Relaxed structures: I-42d CuGaS2(110) on Fm-3m LiBr(110)

1 cell of CuGaS2(110) on 2 of LiBr(110), with [1-1-1] along [1-1-2]; the film is strained by +4.0% and +2.6% in the plane and −2.5% along its normal. The learned potential PET-MAD placed the film on the substrate, for up to three pairs of terminations. DFT then relaxed up to 6 Å on each side of the interface, with the rest of the substrate held and the rest of the film rigid, and the same atoms of each slab alone.

The interface (20 Br, 12 Cu, 12 Ga, 20 Li and 24 S atoms), relaxed in r2SCAN+rVV10:
88
Lattice="3.8478 5.4416 0 -3.8478 5.4416 0 0 0 53.76" pbc="T T F"
Br -1.915 5.436 7.066
Br 1.933 5.436 7.066
Li -1.921 2.721 7.439
Li -1.921 8.163 7.439
Li -3.836 5.448 8.838
Li 0.011 5.448 8.838
Br 0.003 2.724 9.064
Br 0.003 8.165 9.064
Br -1.925 5.437 10.948
Br 1.923 5.437 10.948
Li -1.923 2.723 11.036
Li 1.925 2.723 11.036
Li 0 0 12.858
Br 0 2.721 12.858
Li 0 5.442 12.858
Br 0 8.162 12.858
Li -1.924 2.721 14.782
Li 1.924 2.721 14.782
Br -1.924 5.442 14.782
Br 1.924 5.442 14.782
Li 0 0 16.706
Br 0 2.721 16.706
Li 0 5.442 16.706
Br 0 8.162 16.706
Li -1.924 2.721 18.63
Li 1.924 2.721 18.63
Br -1.924 5.442 18.63
Br 1.924 5.442 18.63
Li -3.835 5.449 20.522
Li -0.016 5.439 20.52
Br -0.004 8.167 20.518
Br -0.005 2.717 20.58
Br 1.91 5.437 22.412
Br -1.915 5.444 22.486
Li -1.892 8.167 22.479
Li 1.855 8.214 22.463
Li 3.746 5.357 24.288
Li 0.139 5.707 24.305
Br -0.017 8.173 24.283
Br -0.049 2.575 24.422
S 1.821 5.166 26.251
S -1.912 5.079 26.362
Ga 0.052 3.842 26.594
Cu -0.109 9.437 26.642
Cu 1.863 6.449 28.133
S -0.043 2.292 28.232
Ga -1.939 6.469 28.182
S -0.032 7.794 28.195
Cu -0.031 3.77 30.02
S -1.958 5.073 30.026
S 1.896 5.074 30.009
Ga -0.033 9.197 30.024
S -0.039 2.347 31.843
Cu -1.957 6.488 31.852
Ga 1.89 6.465 31.85
S -0.026 7.791 31.856
Ga -0.032 3.744 33.679
S -1.95 5.069 33.673
S 1.885 5.069 33.686
Cu -0.035 9.21 33.679
S -0.026 2.349 35.515
Ga -1.958 6.465 35.509
Cu 1.891 6.488 35.511
S -0.04 7.788 35.502
Cu -0.035 3.769 37.338
S -1.963 5.069 37.345
S 1.898 5.069 37.332
Ga -0.032 9.185 37.337
S -0.039 2.347 39.16
Cu -1.957 6.488 39.17
Ga 1.89 6.465 39.168
S -0.026 7.791 39.173
Ga -0.032 3.744 40.996
S -1.95 5.069 40.991
S 1.885 5.069 41.004
Cu -0.035 9.21 40.997
S -0.016 2.327 42.823
Ga -1.936 6.453 42.833
S -0.037 7.801 42.807
Cu 1.881 6.486 42.883
S -1.942 5.023 44.648
S 1.831 5.01 44.677
Ga -0.059 9.222 44.654
Cu -0.095 3.547 44.789
Ga 2.017 6.897 45.922
Cu -2.003 6.845 45.966
S 0.006 7.818 46.447
S -0.018 2.352 46.728

The strained slab of I-42d CuGaS2(110) alone (12 Cu, 12 Ga and 24 S atoms), relaxed in r2SCAN+rVV10:
48
Lattice="3.8478 5.4416 0 -3.8478 5.4416 0 0 0 34.56" pbc="T T F"
S 1.89 5.078 6.981
S -1.941 5.089 7.246
Cu -0.104 9.556 7.717
Ga 0.074 4.166 7.773
Cu 1.804 6.297 8.906
S -0.108 2.285 9.028
Ga -1.999 6.491 9.041
S -0.042 7.747 9.058
Cu -0.067 3.749 10.829
S 1.889 5.05 10.877
S -1.98 5.082 10.894
Ga -0.03 9.18 10.877
S -0.057 2.347 12.699
Cu -1.974 6.488 12.709
Ga 1.872 6.465 12.707
S -0.043 7.791 12.712
Ga -0.049 3.744 14.535
S -1.967 5.069 14.53
S 1.867 5.069 14.543
Cu -0.052 9.211 14.536
S -0.043 2.35 16.371
Ga -1.976 6.465 16.366
Cu 1.874 6.488 16.368
S -0.057 7.788 16.358
Cu -0.052 3.769 18.194
S -1.98 5.069 18.202
S 1.881 5.069 18.188
Ga -0.049 9.185 18.194
S -0.057 2.347 20.017
Cu -1.974 6.488 20.027
Ga 1.872 6.465 20.024
S -0.043 7.791 20.03
S -1.967 5.069 21.847
Ga -0.049 3.744 21.853
S 1.867 5.069 21.86
Cu -0.052 9.211 21.853
S -0.033 2.327 23.68
Ga -1.953 6.454 23.69
Cu 1.863 6.486 23.739
S -0.055 7.801 23.664
S -1.96 5.023 25.504
S 1.814 5.01 25.533
Ga -0.076 9.222 25.511
Cu -0.112 3.548 25.645
Cu -2.021 6.845 26.823
Ga 2 6.897 26.779
S -0.011 7.818 27.304
S -0.036 2.353 27.584
